Relaxed point defects in NO2 (Im-3)

Each is one defect in a periodic cell, named by the atoms that it adds and removes. Nearby atoms may have rearranged, and its site needn't be the most stable one. Unless it was free, the lattice is the bulk crystal's, which may come from another functional.

One N vacancy (N23O48, charge +1, atomic moments summing to 1.7 μB), loosely relaxed in r2SCAN+rVV10:
71
Lattice="-7.5997 -7.5997 0 -7.5997 0 -7.5997 0 -7.5997 -7.5997" pbc="T T T"
N -11.392 -11.541 -14.287
O -11.34 -12.653 -13.835
O -11.448 -10.446 -13.811
O -7.501 -8.726 -12.812
O -7.526 -6.513 -12.841
O -13.857 -11.421 -12.497
O -8.978 -11.391 -12.484
N -7.533 -7.614 -12.374
O -12.56 -13.855 -11.358
N -14.309 -11.413 -11.388
N -8.508 -11.385 -11.382
O -12.53 -8.984 -11.429
O -10.318 -8.942 -11.428
N -11.434 -8.499 -11.442
N -11.451 -14.308 -11.337
O -10.35 -13.832 -11.348
N -7.64 -7.589 -10.588
O -13.84 -11.423 -10.285
O -8.966 -11.358 -10.274
O -7.678 -8.685 -10.096
O -7.706 -6.48 -10.126
O -11.404 -12.364 -8.959
O -11.367 -10.157 -8.943
O -9.946 -7.582 -8.695
O -5.173 -7.567 -8.693
O -2.455 -7.616 -8.692
O -12.939 -7.605 -8.565
N -11.385 -11.266 -8.485
O -8.714 -12.694 -7.58
O -6.506 -12.667 -7.589
N -7.615 -12.222 -7.585
N -7.623 -10.444 -7.594
O -8.736 -9.97 -7.591
O -6.533 -9.953 -7.597
N -9.869 -7.595 -7.559
N -4.703 -7.585 -7.59
N -2.912 -7.613 -7.584
O -8.715 -5.245 -7.593
O -6.508 -5.215 -7.602
N -7.61 -4.753 -7.596
N -7.636 -2.97 -7.586
O -8.747 -2.527 -7.575
O -6.535 -2.506 -7.593
O -12.548 -7.596 -7.407
N -3.79 -3.671 -6.688
O -5.164 -7.584 -6.484
O -2.445 -7.629 -6.481
O -9.806 -7.605 -6.416
O -3.817 -4.776 -6.233
O -3.77 -2.566 -6.216
O -7.635 -8.708 -5.087
O -7.673 -6.5 -5.089
O -6.256 -3.831 -4.904
O -1.377 -3.773 -4.883
N -7.619 -7.603 -4.611
N -3.86 -6.701 -3.843
O -4.97 -6.25 -3.823
O -2.759 -6.225 -3.835
N -6.713 -3.813 -3.796
N -0.906 -3.793 -3.781
O -2.707 -1.349 -3.751
O -4.917 -1.392 -3.734
N -3.823 -0.906 -3.73
N -7.597 -7.6 -2.826
O -6.248 -3.815 -2.692
O -1.361 -3.793 -2.672
O -7.591 -8.707 -2.373
O -7.616 -6.493 -2.375
O -3.755 -5.021 -1.363
O -3.836 -2.815 -1.339
N -3.794 -3.92 -0.885

One N vacancy (N23O48, charge -1), loosely relaxed in r2SCAN+rVV10:
71
Lattice="-7.5997 -7.5997 0 -7.5997 0 -7.5997 0 -7.5997 -7.5997" pbc="T T T"
N -11.391 -11.327 -14.287
O -11.369 -12.422 -13.805
O -11.416 -10.212 -13.837
O -7.634 -8.716 -12.696
O -7.657 -6.508 -12.713
O -13.849 -11.42 -12.505
O -8.974 -11.365 -12.47
N -7.649 -7.608 -12.235
N -11.39 -14.305 -11.456
O -12.506 -13.866 -11.517
O -10.301 -13.814 -11.374
N -14.297 -11.409 -11.393
N -8.498 -11.385 -11.37
O -12.575 -8.979 -11.426
O -10.372 -8.929 -11.256
N -11.488 -8.481 -11.296
N -7.632 -7.596 -10.442
O -13.818 -11.423 -10.294
O -8.949 -11.389 -10.259
O -7.602 -8.699 -9.979
O -7.627 -6.486 -9.994
O -12.482 -7.626 -9.06
O -11.4 -12.583 -8.92
O -11.373 -10.37 -8.922
O -5.157 -7.585 -8.724
O -2.441 -7.621 -8.68
O -10.023 -7.622 -8.6
N -11.384 -11.471 -8.459
O -12.096 -7.592 -7.739
O -8.688 -12.793 -7.57
O -6.476 -12.811 -7.591
N -7.576 -12.337 -7.584
N -7.584 -10.544 -7.575
O -6.478 -10.075 -7.591
N -10.707 -7.602 -7.592
N -4.711 -7.594 -7.609
N -2.922 -7.613 -7.581
O -8.66 -5.139 -7.57
O -6.45 -5.1 -7.581
N -7.566 -4.653 -7.578
N -7.594 -2.854 -7.581
O -8.716 -2.422 -7.579
O -6.503 -2.359 -7.587
O -8.688 -10.082 -7.545
N -3.786 -3.876 -6.668
O -5.193 -7.584 -6.514
O -2.471 -7.622 -6.471
O -10.362 -7.589 -6.396
O -3.792 -4.986 -6.206
O -3.784 -2.776 -6.197
O -7.63 -6.495 -5.159
O -7.595 -8.704 -5.15
O -6.256 -3.815 -4.906
O -1.365 -3.802 -4.866
N -7.608 -7.597 -4.687
O -4.855 -1.36 -3.911
N -3.755 -0.883 -3.855
O -5.007 -6.252 -3.835
N -6.705 -3.803 -3.794
N -0.888 -3.789 -3.767
O -2.649 -1.335 -3.777
N -3.91 -6.726 -3.695
O -2.804 -6.254 -3.653
N -7.613 -7.59 -2.89
O -6.228 -3.803 -2.695
O -1.338 -3.759 -2.656
O -7.596 -8.692 -2.423
O -7.638 -6.484 -2.433
O -3.818 -2.643 -1.351
O -3.752 -4.854 -1.329
N -3.786 -3.749 -0.878

One N vacancy (N23O48, charge -3, atomic moments summing to 1.5 μB), loosely relaxed in r2SCAN+rVV10:
71
Lattice="-7.5997 -7.5997 0 -7.5997 0 -7.5997 0 -7.5997 -7.5997" pbc="T T T"
N -11.377 -11.362 -14.295
O -11.42 -12.464 -13.827
O -11.347 -10.252 -13.832
O -7.625 -8.697 -12.667
O -7.599 -6.479 -12.665
O -13.9 -11.425 -12.506
O -8.957 -11.381 -12.423
N -7.638 -7.588 -12.183
O -12.523 -13.866 -11.533
O -12.575 -8.971 -11.513
N -11.406 -14.322 -11.436
N -14.362 -11.398 -11.383
O -10.313 -13.816 -11.332
N -8.418 -11.387 -11.336
O -10.381 -8.934 -11.261
N -11.491 -8.482 -11.34
N -7.611 -7.591 -10.456
O -13.846 -11.436 -10.284
O -8.853 -11.353 -10.203
O -7.623 -8.701 -9.985
O -7.62 -6.482 -9.982
O -12.42 -7.729 -9.15
O -11.439 -12.568 -8.92
O -11.305 -10.357 -8.92
O -5.139 -7.599 -8.756
O -2.471 -7.614 -8.657
O -9.951 -7.613 -8.565
N -11.373 -11.459 -8.458
O -12.106 -7.633 -7.816
O -6.508 -12.907 -7.595
O -8.721 -12.832 -7.556
N -7.596 -12.393 -7.571
N -7.552 -10.656 -7.563
O -6.428 -10.209 -7.573
N -10.68 -7.605 -7.592
N -4.693 -7.619 -7.627
N -2.991 -7.601 -7.563
O -6.475 -5.046 -7.583
N -7.58 -4.562 -7.564
N -7.566 -2.806 -7.559
O -6.462 -2.331 -7.574
O -8.646 -10.152 -7.535
O -8.692 -5.023 -7.544
O -8.676 -2.337 -7.549
N -3.774 -3.866 -6.672
O -5.219 -7.594 -6.536
O -10.377 -7.557 -6.398
O -2.543 -7.626 -6.436
O -3.813 -4.975 -6.208
O -3.739 -2.765 -6.202
O -7.67 -8.707 -5.15
O -7.678 -6.495 -5.164
O -6.3 -3.829 -4.95
O -1.361 -3.78 -4.842
N -7.657 -7.598 -4.692
O -4.879 -1.316 -3.959
O -5.013 -6.26 -3.908
N -3.776 -0.825 -3.87
N -6.734 -3.773 -3.817
O -2.669 -1.297 -3.754
N -3.92 -6.725 -3.717
N -0.845 -3.801 -3.743
O -2.821 -6.242 -3.635
N -7.616 -7.585 -2.904
O -6.191 -3.761 -2.733
O -1.31 -3.754 -2.621
O -7.598 -8.687 -2.434
O -7.604 -6.475 -2.449
O -3.823 -4.864 -1.341
O -3.767 -2.651 -1.341
N -3.793 -3.76 -0.877

One O vacancy (N24O47, charge +4, atomic moments summing to 1.6 μB), loosely relaxed in r2SCAN+rVV10:
71
Lattice="-7.5997 -7.5997 0 -7.5997 0 -7.5997 0 -7.5997 -7.5997" pbc="T T T"
N -11.366 -11.41 -14.235
O -11.299 -12.521 -13.815
O -11.408 -10.299 -13.81
O -7.684 -7.946 -13.66
N -6.981 -7.146 -13.359
O -8.946 -11.43 -12.484
O -13.811 -11.264 -12.437
O -5.185 -8.819 -11.484
N -11.487 -14.239 -11.421
O -10.348 -13.886 -11.398
O -12.552 -13.684 -11.421
N -8.512 -11.483 -11.372
O -10.136 -9.057 -11.401
O -12.361 -9.014 -11.39
N -11.242 -8.618 -11.4
N -14.264 -11.255 -11.336
O -8.967 -11.462 -10.268
O -13.85 -11.258 -10.219
O -7.45 -6.504 -9.876
O -7.514 -8.761 -9.749
N -7.292 -7.632 -9.706
O -11.411 -12.527 -8.982
O -11.403 -10.299 -8.962
O -5.255 -7.621 -8.857
O -9.937 -7.624 -8.826
O -12.69 -7.565 -8.688
O -2.54 -7.638 -8.695
N -11.415 -11.417 -8.554
N -10.325 -7.629 -7.693
N -4.878 -7.638 -7.696
O -8.66 -5.188 -7.658
N -7.614 -10.64 -7.574
O -8.702 -10.151 -7.642
O -6.489 -10.238 -7.584
N -12.137 -7.593 -7.634
N -3.04 -7.642 -7.62
O -6.454 -5.061 -7.592
N -7.586 -4.66 -7.597
O -8.793 -2.49 -7.569
N -7.662 -2.885 -7.522
O -8.841 -12.848 -7.445
N -7.722 -12.422 -7.44
O -6.591 -2.348 -7.431
O -6.64 -12.953 -7.297
O -9.837 -7.652 -6.611
O -5.435 -7.65 -6.647
N -3.867 -3.818 -6.609
O -12.513 -7.579 -6.48
O -2.693 -7.645 -6.48
O -3.886 -4.933 -6.193
O -3.884 -2.702 -6.203
O -7.65 -8.714 -5.095
O -7.609 -6.494 -5.101
O -6.183 -3.875 -4.862
O -1.385 -3.756 -4.901
N -7.637 -7.602 -4.66
N -3.625 -6.667 -3.856
O -2.507 -6.254 -3.893
O -4.732 -6.243 -3.871
N -4.037 -0.857 -3.851
N -6.633 -3.915 -3.758
N -0.98 -3.724 -3.78
O -2.981 -1.411 -3.826
N -7.65 -7.609 -2.79
O -1.444 -3.778 -2.684
O -6.198 -3.939 -2.646
O -7.663 -8.722 -2.357
O -7.635 -6.503 -2.338
O -3.775 -4.932 -1.372
O -3.87 -2.708 -1.39
N -3.813 -3.816 -0.955

One O vacancy (N24O47, charge +1, atomic moments summing to 0.8 μB), relaxed in r2SCAN+rVV10:
71
Lattice="-7.5997 -7.5997 0 -7.5997 0 -7.5997 0 -7.5997 -7.5997" pbc="T T T"
N -11.408 -11.399 -14.3
O -11.386 -12.504 -13.836
O -11.436 -10.292 -13.838
O -7.624 -8.494 -12.914
O -13.861 -11.402 -12.483
O -8.937 -11.406 -12.473
N -7.54 -7.444 -12.538
O -12.695 -13.869 -11.452
N -11.576 -14.313 -11.438
O -10.484 -13.829 -11.416
N -8.476 -11.465 -11.366
N -14.318 -11.351 -11.375
O -10.154 -8.992 -11.444
O -12.365 -8.949 -11.407
N -11.255 -8.509 -11.43
O -8.941 -11.471 -10.261
O -13.85 -11.349 -10.271
N -7.591 -7.542 -10.283
O -7.601 -8.686 -9.997
O -7.605 -6.451 -9.841
O -11.396 -12.508 -8.976
O -11.405 -10.296 -8.976
O -12.727 -7.566 -8.723
O -10.009 -7.623 -8.734
O -5.198 -7.581 -8.729
O -2.484 -7.624 -8.744
N -11.401 -11.402 -8.513
O -6.521 -10.084 -7.654
N -7.619 -10.563 -7.616
O -8.731 -10.116 -7.641
N -12.255 -7.582 -7.625
N -10.468 -7.614 -7.623
N -4.729 -7.594 -7.623
N -2.945 -7.624 -7.64
O -8.69 -5.134 -7.606
O -6.477 -5.107 -7.61
N -7.589 -4.661 -7.59
O -8.69 -12.832 -7.467
O -6.479 -12.799 -7.494
N -7.592 -12.352 -7.511
N -7.615 -2.874 -7.539
O -8.728 -2.423 -7.525
O -6.518 -2.39 -7.505
N -3.801 -3.803 -6.722
O -12.71 -7.57 -6.513
O -10.003 -7.628 -6.522
O -5.186 -7.587 -6.518
O -2.479 -7.65 -6.534
O -3.786 -4.909 -6.26
O -3.818 -2.697 -6.259
O -7.578 -8.715 -5.156
O -7.603 -6.503 -5.154
O -6.223 -3.863 -4.882
O -1.378 -3.739 -4.879
N -7.593 -7.609 -4.692
O -2.495 -6.278 -3.87
O -5.052 -1.383 -3.853
N -3.616 -6.718 -3.842
O -4.705 -6.227 -3.814
N -6.677 -3.899 -3.771
N -0.918 -3.718 -3.772
O -2.839 -1.354 -3.822
N -3.947 -0.907 -3.839
N -7.603 -7.604 -2.901
O -6.207 -3.93 -2.669
O -1.382 -3.698 -2.667
O -7.59 -8.709 -2.436
O -7.623 -6.498 -2.439
O -3.752 -4.905 -1.354
O -3.831 -2.694 -1.355
N -3.796 -3.8 -0.891

One O vacancy (N24O47, charge -1, atomic moments summing to 0.7 μB), relaxed in r2SCAN+rVV10:
71
Lattice="-7.5997 -7.5997 0 -7.5997 0 -7.5997 0 -7.5997 -7.5997" pbc="T T T"
N -11.404 -11.411 -14.308
O -11.386 -12.52 -13.848
O -11.433 -10.306 -13.836
O -7.588 -8.57 -12.903
O -13.862 -11.525 -12.463
O -8.974 -11.345 -12.458
N -7.59 -7.446 -12.547
N -11.392 -14.327 -11.4
O -12.508 -13.89 -11.379
O -10.294 -13.837 -11.436
N -14.31 -11.469 -11.35
N -8.498 -11.337 -11.357
O -12.546 -8.961 -11.385
O -10.333 -8.973 -11.408
N -11.435 -8.504 -11.399
N -7.605 -7.484 -10.715
O -13.828 -11.406 -10.255
O -8.949 -11.352 -10.246
O -7.604 -8.6 -10.212
O -7.616 -6.406 -10.125
O -11.368 -12.513 -8.946
O -11.42 -10.299 -8.937
O -12.737 -7.596 -8.709
O -10.034 -7.614 -8.72
O -5.204 -7.59 -8.689
O -2.499 -7.609 -8.74
N -11.387 -11.407 -8.474
O -6.456 -12.748 -7.567
N -7.572 -12.303 -7.556
N -7.603 -10.513 -7.582
O -8.718 -10.07 -7.569
O -6.504 -10.036 -7.616
N -12.263 -7.609 -7.601
N -10.497 -7.613 -7.612
N -4.716 -7.596 -7.593
N -2.949 -7.624 -7.622
O -8.693 -5.185 -7.559
O -6.48 -5.174 -7.578
N -7.589 -4.719 -7.578
N -7.599 -2.928 -7.599
O -8.707 -2.469 -7.578
O -6.495 -2.461 -7.636
O -8.669 -12.789 -7.515
N -3.796 -3.815 -6.705
O -2.46 -7.654 -6.524
O -12.727 -7.637 -6.492
O -10.028 -7.613 -6.504
O -5.16 -7.594 -6.474
O -3.776 -4.924 -6.241
O -3.809 -2.709 -6.233
O -7.58 -8.715 -5.126
O -7.621 -6.502 -5.143
O -6.266 -3.747 -4.89
O -1.354 -3.897 -4.841
N -7.597 -7.604 -4.669
N -3.827 -6.721 -3.8
O -4.934 -6.251 -3.798
O -2.72 -6.265 -3.819
N -6.718 -3.745 -3.778
O -4.844 -1.395 -3.776
O -2.633 -1.346 -3.819
N -3.752 -0.906 -3.802
N -0.887 -3.84 -3.736
N -7.605 -7.587 -2.89
O -6.242 -3.759 -2.677
O -1.349 -3.751 -2.633
O -7.593 -8.687 -2.412
O -7.614 -6.474 -2.437
O -3.774 -4.903 -1.359
O -3.795 -2.688 -1.342
N -3.785 -3.799 -0.885

One interstitial N atom (N25O48, charge +1), loosely relaxed in r2SCAN+rVV10:
73
Lattice="-7.5997 -7.5997 0 -7.5997 0 -7.5997 0 -7.5997 -7.5997" pbc="T T T"
O -7.693 -7.724 -15.04
N -14.905 -14.541 -14.338
N -11.402 -11.363 -14.272
O -11.339 -12.471 -13.817
O -11.479 -10.264 -13.798
O -13.873 -11.451 -12.469
O -7.712 -8.974 -12.503
O -9.009 -11.494 -12.363
N -7.556 -7.852 -12.313
N -11.452 -14.283 -11.35
O -12.552 -13.808 -11.391
N -14.319 -11.402 -11.354
O -10.282 -9.003 -11.356
O -12.491 -8.936 -11.35
N -11.374 -8.505 -11.36
O -10.342 -13.838 -11.304
N -8.506 -11.468 -11.275
N -7.586 -7.598 -10.44
O -13.837 -11.394 -10.258
O -8.929 -11.419 -10.154
O -7.565 -6.455 -10.089
O -7.65 -8.663 -9.898
O -11.352 -12.429 -8.894
O -11.439 -10.219 -8.888
O -12.663 -7.492 -8.651
O -5.205 -7.505 -8.691
O -9.958 -7.566 -8.648
O -2.498 -7.557 -8.606
N -11.402 -11.326 -8.428
O -6.392 -12.421 -7.675
N -7.519 -12.01 -7.581
N -7.646 -10.252 -7.553
O -6.57 -9.74 -7.588
N -12.177 -7.503 -7.556
N -4.781 -7.529 -7.572
O -8.628 -5.302 -7.597
O -6.417 -5.174 -7.589
N -7.549 -4.789 -7.58
O -8.582 -12.567 -7.461
O -8.781 -9.887 -7.509
N -10.395 -7.55 -7.539
N -3.014 -7.569 -7.522
N -7.651 -3.02 -7.519
O -8.78 -2.608 -7.498
O -6.574 -2.483 -7.484
N -3.815 -3.744 -6.637
O -5.261 -7.527 -6.477
O -9.962 -7.56 -6.429
O -2.58 -7.61 -6.399
O -12.659 -7.45 -6.443
O -3.775 -4.849 -6.177
O -3.864 -2.64 -6.17
O -7.601 -8.705 -5.111
O -7.601 -6.492 -5.099
O -6.283 -3.884 -4.875
O -1.38 -3.745 -4.829
N -7.598 -7.601 -4.648
N -3.726 -6.713 -3.777
O -2.607 -6.279 -3.798
O -4.817 -6.219 -3.758
N -6.71 -3.866 -3.753
O -4.995 -1.331 -3.802
N -3.884 -0.874 -3.76
N -0.911 -3.752 -3.726
O -2.786 -1.353 -3.725
N -7.592 -7.61 -2.87
O -6.209 -3.831 -2.665
O -1.365 -3.738 -2.618
O -7.583 -8.72 -2.414
O -7.595 -6.51 -2.385
O -3.715 -4.842 -1.334
O -3.856 -2.635 -1.316
N -3.788 -3.743 -0.863

One interstitial N atom (N25O48, charge +3), loosely relaxed in r2SCAN+rVV10:
73
Lattice="-7.5997 -7.5997 0 -7.5997 0 -7.5997 0 -7.5997 -7.5997" pbc="T T T"
N -11.394 -11.481 -14.209
O -11.34 -12.606 -13.808
O -11.444 -10.395 -13.73
O -7.605 -6.523 -12.877
O -7.917 -8.71 -12.76
O -13.817 -11.388 -12.522
O -9.037 -11.388 -12.458
N -7.74 -7.595 -12.357
O -12.507 -14.027 -11.541
O -12.575 -8.913 -11.504
N -11.449 -8.507 -11.475
N -11.367 -14.358 -11.357
N -14.267 -11.374 -11.416
N -8.573 -11.357 -11.358
O -10.366 -9.001 -11.364
O -10.314 -13.8 -11.301
N -7.582 -7.524 -10.566
O -13.832 -11.333 -10.306
O -9.008 -11.328 -10.244
O -7.593 -8.621 -10.088
O -7.52 -6.409 -10.137
O -11.443 -12.239 -9.135
O -12.706 -7.206 -9.131
O -9.785 -7.525 -8.913
O -5.207 -7.501 -8.775
O -11.608 -10.064 -8.722
O -2.454 -7.492 -8.671
N -11.502 -11.239 -8.508
N -12.41 -6.817 -8.123
N -10.187 -7.411 -7.807
O -8.631 -12.804 -7.682
N -4.804 -7.599 -7.655
O -8.873 -2.517 -7.653
O -6.42 -12.602 -7.592
N -7.572 -12.268 -7.629
N -7.689 -10.38 -7.616
O -8.827 -10.019 -7.619
O -6.608 -9.892 -7.61
N -2.928 -7.621 -7.584
O -8.62 -5.194 -7.645
O -6.419 -5 -7.588
N -7.561 -4.639 -7.62
N -7.733 -2.874 -7.638
O -6.681 -2.291 -7.629
O -9.845 -7.529 -6.676
N -3.778 -4.02 -6.724
O -5.276 -7.68 -6.563
O -2.527 -7.743 -6.468
O -3.652 -5.185 -6.517
N -12.169 -8.787 -6.439
O -3.788 -3.089 -5.93
O -5.43 -1.043 -5.767
O -7.682 -6.488 -5.22
O -7.693 -8.701 -5.147
O -1.34 -3.844 -4.967
O -6.313 -3.681 -4.89
N -7.658 -7.579 -4.732
O -4.855 -6.15 -4.066
N -3.771 -6.658 -3.997
O -2.645 -6.251 -3.975
N -0.917 -3.838 -3.849
N -6.757 -3.733 -3.777
O -4.643 -1.544 -3.502
O -2.444 -1.325 -3.494
N -3.587 -0.97 -3.544
N -7.541 -7.524 -2.92
O -1.382 -3.863 -2.751
O -6.28 -3.776 -2.68
O -7.517 -6.401 -2.497
O -7.454 -8.61 -2.425
O -3.751 -4.875 -1.375
O -3.802 -2.678 -1.224
N -3.788 -3.799 -0.817

One interstitial N atom (N25O48, charge +5, atomic moments summing to 1.5 μB), loosely relaxed in r2SCAN+rVV10:
73
Lattice="-7.5997 -7.5997 0 -7.5997 0 -7.5997 0 -7.5997 -7.5997" pbc="T T T"
N -11.427 -11.486 -14.115
O -11.349 -12.617 -13.816
O -11.54 -10.376 -13.757
O -7.675 -8.665 -12.77
O -7.471 -6.48 -12.754
O -13.87 -11.466 -12.598
O -8.999 -11.303 -12.529
N -7.562 -7.577 -12.258
O -12.32 -13.871 -11.485
N -14.294 -11.511 -11.476
O -12.629 -8.959 -11.52
N -11.204 -14.295 -11.416
O -10.111 -13.792 -11.397
N -8.51 -11.276 -11.436
N -11.507 -8.559 -11.416
O -10.419 -9.025 -11.323
N -7.594 -7.588 -10.46
O -13.798 -11.542 -10.387
O -8.938 -11.296 -10.315
O -7.621 -8.704 -10.05
O -7.588 -6.481 -10.028
O -11.433 -12.561 -9.077
O -11.511 -10.309 -9.07
O -12.463 -7.496 -8.86
N -11.465 -11.436 -8.753
O -5.346 -7.585 -8.801
O -9.815 -7.671 -8.642
O -2.641 -7.621 -8.48
O -14.983 -7.825 -7.913
O -6.434 -12.675 -7.755
O -8.637 -12.787 -7.668
N -7.557 -12.245 -7.696
N -7.675 -10.499 -7.67
O -6.595 -9.991 -7.69
N -12.136 -7.584 -7.695
N -5.008 -7.634 -7.662
N -7.679 -3.065 -7.685
O -8.792 -2.613 -7.653
O -6.58 -2.579 -7.743
O -8.805 -10.113 -7.609
N -10.35 -7.685 -7.583
O -8.71 -5.301 -7.552
O -6.501 -5.229 -7.602
N -7.62 -4.803 -7.615
N -3.258 -7.69 -7.446
N -0.559 -7.488 -7.194
O -12.714 -7.595 -6.654
O -5.554 -7.656 -6.593
N -3.834 -3.827 -6.508
O -10.017 -7.744 -6.431
O -2.932 -7.798 -6.298
O -3.813 -4.952 -6.177
O -3.855 -2.701 -6.187
O -7.713 -8.884 -5.354
N -7.752 -7.751 -5.402
O -7.768 -6.614 -5.389
O -6.268 -3.678 -5.007
O -1.4 -3.832 -4.912
N -6.702 -3.652 -3.889
N -3.807 -6.753 -3.816
O -2.693 -6.332 -3.845
O -4.883 -6.163 -3.825
N -0.903 -3.891 -3.821
O -4.632 -1.394 -3.749
O -2.423 -1.303 -3.67
N -3.55 -0.888 -3.735
O -6.203 -3.668 -2.795
N -6.59 -7.054 -2.72
O -1.329 -3.903 -2.702
O -7.21 -6.155 -2.516
O -3.669 -4.917 -1.507
O -3.81 -2.671 -1.438
N -3.755 -3.805 -1.148

One interstitial N atom (N25O48, charge -3), loosely relaxed in r2SCAN+rVV10:
73
Lattice="-7.5997 -7.5997 0 -7.5997 0 -7.5997 0 -7.5997 -7.5997" pbc="T T T"
N -11.522 -11.482 -14.416
O -11.452 -10.38 -13.882
N -9.348 -9.86 -13.113
O -7.518 -8.325 -12.796
O -7.601 -6.117 -12.563
O -13.812 -11.327 -12.543
N -7.527 -7.277 -12.193
N -14.321 -11.36 -11.456
N -11.439 -14.488 -11.355
O -12.53 -13.977 -11.37
O -10.32 -14.048 -11.375
N -8.605 -12.057 -11.307
O -12.49 -8.944 -11.335
N -11.386 -8.452 -11.178
O -10.285 -8.927 -11.004
N -7.554 -7.448 -10.507
O -9.119 -11.554 -10.377
O -13.884 -11.457 -10.342
O -6.448 -11.272 -10.12
O -7.543 -8.598 -10.139
O -7.539 -6.395 -9.914
O -11.525 -12.502 -8.894
O -11.476 -10.288 -8.878
O -2.402 -7.536 -8.772
O -5.073 -7.632 -8.667
O -12.658 -7.477 -8.655
O -9.962 -7.556 -8.57
N -11.5 -11.398 -8.412
O -8.739 -2.394 -7.956
O -8.754 -10.013 -7.769
N -7.641 -2.882 -7.758
O -8.768 -12.68 -7.738
N -7.651 -12.225 -7.689
N -7.643 -10.472 -7.695
O -6.526 -2.385 -7.681
O -6.558 -12.713 -7.578
O -6.543 -10.001 -7.608
N -4.559 -7.627 -7.573
N -2.839 -7.492 -7.646
O -8.755 -5.05 -7.627
N -7.653 -4.539 -7.585
N -12.216 -7.552 -7.535
N -10.475 -7.592 -7.482
O -6.542 -5.019 -7.496
N -3.868 -3.803 -6.664
O -2.32 -7.407 -6.561
O -10.044 -7.732 -6.361
O -5 -7.638 -6.448
O -12.717 -7.529 -6.438
O -11.363 -5.009 -6.353
O -3.85 -4.911 -6.197
O -3.855 -2.694 -6.196
O -8.599 -3.157 -5.484
O -7.461 -6.596 -5.25
O -7.604 -8.804 -5.238
O -8.939 -11.263 -5.026
N -7.528 -7.693 -4.774
O -6.144 -4 -4.661
N -0.896 -3.76 -3.91
N -3.77 -6.767 -3.786
O -4.874 -6.282 -3.815
O -4.99 -1.498 -3.796
O -2.659 -6.286 -3.749
O -2.776 -1.526 -3.704
N -3.88 -1.051 -3.741
N -6.826 -3.968 -3.65
N -7.516 -7.72 -3.024
O -1.398 -3.819 -2.823
O -7.597 -8.836 -2.578
O -7.466 -6.629 -2.519
O -3.916 -4.903 -1.397
O -3.939 -2.683 -1.297
N -3.886 -3.815 -0.859

One interstitial N atom (N25O48, charge +2, atomic moments summing to 0.8 μB), loosely relaxed in r2SCAN+rVV10:
73
Lattice="-7.5997 -7.5997 0 -7.5997 0 -7.5997 0 -7.5997 -7.5997" pbc="T T T"
N -11.424 -11.483 -14.208
O -11.373 -12.608 -13.804
O -11.471 -10.393 -13.737
O -7.586 -6.547 -12.875
O -7.881 -8.734 -12.742
O -13.82 -11.418 -12.502
O -9.025 -11.395 -12.48
N -7.728 -7.612 -12.34
O -12.505 -14.032 -11.538
O -12.568 -8.886 -11.5
N -11.44 -8.478 -11.482
N -11.364 -14.363 -11.359
N -14.289 -11.393 -11.4
N -8.557 -11.363 -11.379
O -10.36 -8.985 -11.375
O -10.312 -13.802 -11.304
N -7.597 -7.544 -10.561
O -13.836 -11.364 -10.29
O -9.004 -11.33 -10.268
O -7.596 -8.637 -10.073
O -7.534 -6.426 -10.139
O -11.422 -12.237 -9.115
O -12.742 -7.175 -9.126
O -9.789 -7.515 -8.891
O -5.169 -7.478 -8.773
O -11.604 -10.063 -8.715
O -2.455 -7.538 -8.688
N -11.492 -11.234 -8.491
N -12.433 -6.785 -8.121
N -10.212 -7.406 -7.79
O -8.652 -12.774 -7.657
N -4.745 -7.587 -7.656
O -8.616 -5.201 -7.652
O -8.876 -2.522 -7.658
O -6.447 -12.585 -7.585
N -7.596 -12.222 -7.618
N -7.703 -10.416 -7.614
O -8.842 -10.037 -7.618
O -6.631 -9.898 -7.614
N -2.954 -7.641 -7.602
O -6.415 -5.01 -7.592
N -7.555 -4.648 -7.626
N -7.737 -2.883 -7.645
O -6.683 -2.302 -7.636
O -9.852 -7.498 -6.66
N -3.777 -4.021 -6.705
O -5.241 -7.648 -6.568
N -12.155 -8.792 -6.467
O -2.526 -7.762 -6.49
O -3.652 -5.186 -6.499
O -3.802 -3.089 -5.911
O -5.422 -1.019 -5.796
O -7.671 -8.689 -5.156
O -7.658 -6.475 -5.211
O -1.319 -3.807 -4.934
O -6.32 -3.7 -4.909
N -7.638 -7.571 -4.729
O -4.835 -6.156 -4.056
N -3.753 -6.676 -4
O -2.628 -6.262 -3.975
N -0.873 -3.814 -3.82
N -6.773 -3.749 -3.796
N -3.594 -0.965 -3.56
O -4.651 -1.538 -3.521
O -2.452 -1.323 -3.522
N -7.535 -7.523 -2.944
O -6.288 -3.793 -2.7
O -1.353 -3.826 -2.722
O -7.519 -6.4 -2.512
O -7.453 -8.607 -2.438
O -3.779 -4.878 -1.375
O -3.826 -2.681 -1.228
N -3.817 -3.8 -0.817
